Relaxed structures from a DFT study of the aqueous equilibrium N2H5⁺ ⇌ N2H4 + H⁺; ligand, in any protonation state: hydrazine

They can include metastable forms and fragments. Learned potentials proposed many of the starting structures.

A dissolved species (5 H and 2 N atoms, charge +1, singlet), relaxed in B3LYP-D4 in a continuum of water:
7
pbc="F F F"
N -0.43 0.089 0.34
N 0.865 -0.152 -0.224
H -1.195 0.183 -0.35
H -0.678 -0.678 0.983
H 1.054 0.616 -0.875
H 0.793 -1.01 -0.779
H -0.408 0.952 0.904

A dissolved species with 12 outer waters (29 H, 2 N and 12 O atoms, charge +1, singlet), relaxed in B3LYP-D4 in a continuum of water:
43
pbc="F F F"
N -0.31 -0.542 -0.052
N 0.504 -1.725 -0.085
H -0.722 -0.306 -0.987
H -1.062 -0.657 0.664
H 1.212 -1.591 -0.822
H -0.093 -2.504 -0.374
H 0.285 0.274 0.244
O -2.784 1.952 1.763
H -2.613 0.985 1.872
H -3.147 2.045 0.87
O -0.345 -1.061 4.024
H -0.55 -1.741 4.683
H 0.423 -1.417 3.511
O -0.378 3.243 2.028
H -1.266 2.817 1.918
H -0.479 4.137 1.667
O 0.389 -1.87 -3.966
H 0.104 -2.752 -3.683
H 1.186 -1.669 -3.418
O 1.307 1.636 0.601
H 0.749 2.259 1.13
H 2.006 1.289 1.207
O 3.142 0.474 2.285
H 2.721 -0.418 2.351
H 4.002 0.319 1.866
O 1.449 1.539 -2.171
H 0.547 1.215 -2.391
H 1.432 1.678 -1.197
O -3.383 0.998 -3.738
H -3.349 1.911 -4.067
H -4.098 1.004 -3.082
O 2.409 -1.009 -2.308
H 3.354 -1.074 -2.509
H 2.196 -0.039 -2.281
O 1.706 -1.864 2.396
H 1.288 -1.916 1.487
H 2.144 -2.716 2.543
O -0.951 0.181 -2.686
H -1.815 0.458 -3.066
H -0.615 -0.569 -3.232
O -2.162 -0.712 2.061
H -2.866 -1.377 2.105
H -1.566 -0.885 2.839

A dissolved species with 12 outer waters (29 H, 2 N and 12 O atoms, charge +1, singlet), relaxed in B3LYP-D4 in a continuum of water:
43
pbc="F F F"
N 0.045 -0.235 0.108
N 1.251 -0.498 -0.624
H -0.825 -0.296 -0.475
H -0.056 -0.943 0.869
H 1.334 0.239 -1.337
H 1.126 -1.394 -1.103
H 0.109 0.706 0.553
O 0.225 -4.008 -0.299
H 1.185 -4.074 -0.413
H -0.096 -3.507 -1.092
O 0.373 2.282 1.505
H 1.263 2.514 1.143
H 0.572 1.712 2.284
O -0.481 -2.434 1.774
H -0.111 -2.73 2.619
H -0.18 -3.088 1.087
O 2.846 2.641 0.297
H 3.146 1.762 0.61
H 2.441 2.47 -0.583
O -2.387 -0.759 -1.217
H -2.789 -1.096 -0.38
H -2.791 0.123 -1.408
O -3.286 1.784 -1.65
H -2.491 2.284 -1.346
H -3.385 2.013 -2.587
O 3.16 0.01 1.302
H 3.924 -0.586 1.327
H 2.573 -0.315 0.563
O -3.138 -1.868 1.197
H -3.496 -1.244 1.847
H -2.232 -2.083 1.52
O 1.31 0.4 3.337
H 2.013 0.166 2.685
H 0.712 -0.363 3.339
O -0.798 -2.627 -2.438
H -0.135 -2.164 -2.972
H -1.383 -1.916 -2.082
O -1.007 3.073 -0.768
H -0.691 2.823 0.129
H -1.104 4.038 -0.746
O 1.309 2.136 -2.002
H 1.48 2.518 -2.875
H 0.462 2.536 -1.693

A dissolved species with 12 outer waters (29 H, 2 N and 12 O atoms, charge +1, singlet), relaxed in B3LYP-D4 in a continuum of water:
43
pbc="F F F"
N -0.854 0.965 -0.074
N 0.519 1.166 0.296
H -1.086 1.378 -1.007
H -1.049 -0.074 -0.095
H 0.713 2.169 0.222
H 1.09 0.698 -0.418
H -1.462 1.348 0.669
O -2.073 0.985 2.599
H -1.174 0.692 2.893
H -2.405 1.571 3.295
O 0.885 -2.35 1.523
H 1.614 -2.117 0.899
H 0.811 -1.569 2.118
O -3.309 -1.392 1.97
H -2.972 -0.505 2.246
H -4.191 -1.226 1.604
O 2.012 0.001 -2.244
H 1.212 -0.29 -2.738
H 2.031 0.977 -2.365
O 0.494 0.067 2.869
H 0.673 0.52 2.004
H 1.143 0.427 3.516
O 2.264 1.018 4.79
H 3.171 0.694 4.668
H 2.353 1.984 4.792
O 1.646 2.754 -2.666
H 1.779 3.284 -1.866
H 0.675 2.585 -2.699
O 2.872 -1.714 -0.29
H 2.589 -1.048 -0.963
H 3.665 -1.339 0.12
O -0.977 1.857 -2.737
H -0.839 0.974 -3.166
H -1.729 2.268 -3.19
O -0.322 -0.62 -3.633
H -0.848 -1.376 -3.253
H -0.233 -0.804 -4.58
O -1.745 -2.585 -2.453
H -1.36 -3.466 -2.573
H -1.608 -2.367 -1.495
O -1.343 -1.754 0.083
H -2.089 -1.729 0.732
H -0.546 -2.056 0.596

A dissolved species (4 H and 2 N atoms, singlet), relaxed in B3LYP-D4 in a continuum of water:
6
pbc="F F F"
N 0.292 -0.695 0.059
N 0.085 0.709 0.247
H -0.196 -1.041 -0.773
H -0.104 -1.187 0.861
H 0.766 1.213 -0.323
H -0.843 1.002 -0.071

A dissolved species with 12 outer waters (28 H, 2 N and 12 O atoms, singlet), relaxed in B3LYP-D4 in a continuum of water:
42
pbc="F F F"
N 0.104 -2.549 -0.351
N -0.469 -1.354 0.19
H -0.472 -2.921 -1.112
H 0.126 -3.258 0.384
H -0.204 -0.572 -0.413
H -1.492 -1.398 0.183
O 4.112 -0.594 0.487
H 4.462 -1.28 1.075
H 3.559 -1.079 -0.176
O -2.196 0.644 2.632
H -1.317 0.222 2.807
H -2.493 1.012 3.477
O -1.806 2.228 0.332
H -0.846 2.161 0.106
H -1.909 1.75 1.183
O -3.155 0.386 -1.203
H -3.426 -0.223 -0.48
H -2.66 1.096 -0.722
O 1.074 0.362 -2.504
H 0.189 -0.032 -2.692
H 1.626 -0.389 -2.189
O 0.84 2.07 -0.382
H 1.382 1.701 0.361
H 0.933 1.433 -1.137
O 2.282 1.075 1.721
H 1.622 0.479 2.143
H 2.955 0.471 1.326
O -3.809 -1.034 1.128
H -3.535 -1.952 1.277
H -3.25 -0.496 1.737
O -1.424 -0.746 -2.963
H -1.77 -0.537 -3.843
H -2.074 -0.343 -2.327
O 2.49 -1.76 -1.366
H 1.643 -2.155 -0.974
H 2.864 -2.445 -1.94
O 0.247 -0.562 2.662
H 0.022 -0.953 1.751
H 0.423 -1.315 3.246
O 1.571 4.616 -1.081
H 1.345 3.683 -0.841
H 2.435 4.556 -1.514

A dissolved species with 12 outer waters (28 H, 2 N and 12 O atoms, singlet), relaxed in B3LYP-D4 in a continuum of water:
42
pbc="F F F"
N 0.623 -2.063 2.483
N -0.232 -1.291 1.634
H 0.481 -3.067 2.339
H 0.377 -1.861 3.454
H 0.181 -1.261 0.699
H -1.158 -1.719 1.538
O -0.684 2.508 -0.145
H 0.231 2.433 -0.508
H -0.587 2.25 0.792
O 3.152 -1.892 -0.912
H 2.351 -1.462 -1.303
H 3.003 -2.844 -1.01
O -1.528 0.118 -1.223
H -1.304 0.995 -0.824
H -2.231 -0.265 -0.644
O 1.058 -0.52 -1.961
H 0.137 -0.448 -1.617
H 0.959 -0.48 -2.942
O -3.175 1.398 2.124
H -3.57 1.324 3.006
H -2.201 1.412 2.278
O 2.405 1.517 1.643
H 2.693 0.57 1.704
H 1.468 1.507 1.928
O 1.902 1.988 -1.031
H 1.678 1.101 -1.396
H 2.181 1.809 -0.1
O 3.136 -1.126 1.766
H 2.274 -1.516 2.086
H 3.189 -1.412 0.824
O -3.557 -0.727 0.441
H -3.414 -1.553 0.927
H -3.464 -0.009 1.117
O -0.4 1.283 2.413
H -0.267 1.339 3.371
H -0.343 0.295 2.17
O -2.057 0.243 -3.891
H -1.929 0.246 -2.907
H -2.375 1.132 -4.108
O 0.509 -0.332 -4.665
H 0.918 0.449 -5.067
H -0.429 -0.068 -4.484

A dissolved species with 12 outer waters (28 H, 2 N and 12 O atoms, singlet), relaxed in B3LYP-D4 in a continuum of water:
42
pbc="F F F"
N 1.974 -0.912 0.141
N 0.891 -0.024 0.447
H 1.688 -1.883 0.304
H 2.752 -0.706 0.77
H 0.344 0.125 -0.403
H 0.26 -0.448 1.131
O -2.404 0.084 -0.506
H -3.358 0.255 -0.526
H -2.206 -0.379 -1.367
O 0.142 0.914 -3.496
H 0.899 0.396 -3.141
H -0.166 1.495 -2.76
O -1.896 -1.867 1.423
H -2.087 -1.147 0.779
H -1.516 -1.425 2.219
O 0.12 -3.345 0.369
H -0.03 -4.268 0.622
H -0.639 -2.835 0.764
O -0.031 1.875 3.828
H -0.793 2.457 3.688
H 0.582 2.072 3.076
O -1.726 -1.059 -2.861
H -1.127 -0.349 -3.194
H -1.105 -1.804 -2.675
O 2.116 -0.832 -2.558
H 2.216 -0.825 -1.553
H 3.013 -0.883 -2.919
O -0.673 -0.79 3.655
H -1.127 -1.011 4.482
H -0.479 0.179 3.718
O 0.239 -2.944 -2.37
H 0.967 -2.298 -2.5
H 0.213 -3.105 -1.396
O 0.25 4.117 0.164
H 0.778 3.514 0.746
H -0.338 4.598 0.766
O 1.589 2.276 1.657
H 2.551 2.322 1.769
H 1.393 1.412 1.157
O -1.098 2.394 -1.538
H -0.646 2.976 -0.883
H -1.536 1.68 -1.028
